Relaxed structures from a DFT study of Hf(NH)Cl4 adsorbed on Hf/N-terminated HfN(100)

They can include metastable forms and reference structures, such as a clean host or a free molecule. Learned potentials proposed many of the starting structures, and made any amorphous part.

A slab (Cl4HHf41N41), relaxed in rev-vdW-DF2 with the first 40 atoms held:
87
Lattice="10.1277 0 0 0 10.1277 0 0 0 25" pbc="T T F"
N 0.01 0 6
Hf 5.074 0 6
N 3.048 1.013 6
Hf 8.112 1.013 6
Hf 1.023 2.026 6
N 6.087 2.026 6
Hf 4.061 3.038 6
N 9.125 3.038 6
N 2.035 4.051 6
Hf 7.099 4.051 6
Hf 0.01 5.064 6
N 5.074 5.064 6
Hf 3.048 6.077 6
N 8.112 6.077 6
N 1.023 7.089 6
Hf 6.087 7.089 6
N 4.061 8.102 6
Hf 9.125 8.102 6
Hf 2.035 9.115 6
N 7.099 9.115 6
Hf 0.01 0 8.265
N 5.074 0 8.265
Hf 3.048 1.013 8.265
N 8.112 1.013 8.265
N 1.023 2.026 8.265
Hf 6.087 2.026 8.265
N 4.061 3.038 8.265
Hf 9.125 3.038 8.265
Hf 2.035 4.051 8.265
N 7.099 4.051 8.265
N 0.01 5.064 8.265
Hf 5.074 5.064 8.265
N 3.048 6.077 8.265
Hf 8.112 6.077 8.265
Hf 1.023 7.089 8.265
N 6.087 7.089 8.265
Hf 4.061 8.102 8.265
N 9.125 8.102 8.265
N 2.035 9.115 8.265
Hf 7.099 9.115 8.265
Hf 5.073 0.001 10.511
Hf 8.125 1.028 10.518
Hf 1.012 2.062 10.519
Hf 4.046 3.05 10.519
Hf 7.138 4.062 10.519
Hf 3.005 6.072 10.518
Hf 6.101 7.079 10.518
Hf 9.144 8.065 10.518
Hf 2.02 9.094 10.52
N 0.01 0.001 10.565
N 3.039 1.012 10.563
N 6.088 2.035 10.562
N 9.129 3.041 10.571
N 2.038 4.053 10.559
Hf 0.014 5.07 10.647
N 5.072 5.064 10.568
N 8.112 6.077 10.559
N 1.022 7.092 10.573
N 4.06 8.094 10.564
N 7.111 9.115 10.565
Hf 0.006 0.011 12.701
Hf 3.055 1.007 12.699
Hf 6.082 2.022 12.701
Hf 5.077 5.062 12.699
Hf 4.076 8.109 12.699
Hf 7.094 9.124 12.699
N 5.074 0.002 12.843
N 8.103 0.991 12.798
N 1.033 2.007 12.784
N 4.087 3.03 12.796
Hf 9.106 3.002 12.846
Hf 2.074 4.024 12.821
N 7.081 4.041 12.784
N 3.076 6.086 12.768
Hf 8.068 6.091 12.82
N 6.063 7.101 12.795
N 9.111 8.13 12.768
N 2.046 9.136 12.82
N 0.011 5.068 13.047
Hf 1.046 7.139 12.972
N 0.975 6.995 15.036
Cl 9.02 2.816 15.378
Cl 2.266 3.896 15.376
Hf 0.097 5.236 15.374
Cl 7.849 6.163 15.376
H 1.291 7.641 15.763
Cl 0.116 5.277 17.744

A slab (Cl4HHf41N41), relaxed in rev-vdW-DF2 with the first 40 atoms held:
87
Lattice="10.1277 0 0 0 10.1277 0 0 0 25" pbc="T T F"
N 0.01 0 6
Hf 5.074 0 6
N 3.048 1.013 6
Hf 8.112 1.013 6
Hf 1.023 2.026 6
N 6.087 2.026 6
Hf 4.061 3.038 6
N 9.125 3.038 6
N 2.035 4.051 6
Hf 7.099 4.051 6
Hf 0.01 5.064 6
N 5.074 5.064 6
Hf 3.048 6.077 6
N 8.112 6.077 6
N 1.023 7.089 6
Hf 6.087 7.089 6
N 4.061 8.102 6
Hf 9.125 8.102 6
Hf 2.035 9.115 6
N 7.099 9.115 6
Hf 0.01 0 8.265
N 5.074 0 8.265
Hf 3.048 1.013 8.265
N 8.112 1.013 8.265
N 1.023 2.026 8.265
Hf 6.087 2.026 8.265
N 4.061 3.038 8.265
Hf 9.125 3.038 8.265
Hf 2.035 4.051 8.265
N 7.099 4.051 8.265
N 0.01 5.064 8.265
Hf 5.074 5.064 8.265
N 3.048 6.077 8.265
Hf 8.112 6.077 8.265
Hf 1.023 7.089 8.265
N 6.087 7.089 8.265
Hf 4.061 8.102 8.265
N 9.125 8.102 8.265
N 2.035 9.115 8.265
Hf 7.099 9.115 8.265
Hf 5.083 0.012 10.522
Hf 8.104 1.042 10.525
Hf 1.011 2.034 10.522
Hf 4.09 3.046 10.525
Hf 10.109 5.056 10.525
Hf 3.06 6.068 10.522
Hf 6.094 7.061 10.525
Hf 9.116 8.09 10.522
Hf 2.036 9.115 10.521
N 0.001 0.001 10.56
N 3.049 1.021 10.56
N 6.09 2.028 10.569
N 9.123 3.042 10.569
N 2.035 4.051 10.564
Hf 7.099 4.051 10.577
N 5.076 5.061 10.569
N 8.109 6.074 10.569
N 1.022 7.081 10.56
N 4.07 8.102 10.56
N 7.099 9.115 10.564
Hf 3.046 1.008 12.703
Hf 2.036 4.051 12.705
Hf 1.025 7.095 12.703
Hf 4.056 8.104 12.703
Hf 7.099 9.115 12.705
Hf 0.015 10.125 12.703
N 8.12 0.997 12.793
N 1.041 2.019 12.806
Hf 6.077 2.004 12.823
N 4.045 3.03 12.793
Hf 9.146 3.028 12.823
N 0.026 5.072 12.793
Hf 5.053 5.074 12.823
N 3.03 6.084 12.806
Hf 8.122 6.098 12.823
N 6.079 7.105 12.793
N 9.132 8.121 12.806
N 2.036 9.115 12.849
N 5.067 10.109 12.806
N 7.099 4.051 12.925
Cl 5.98 1.809 15.399
Cl 9.341 2.932 15.399
Cl 4.857 5.171 15.399
Cl 8.22 6.293 15.399
Hf 7.099 4.051 15.873
N 7.1 4.05 17.677
H 7.101 4.05 18.695
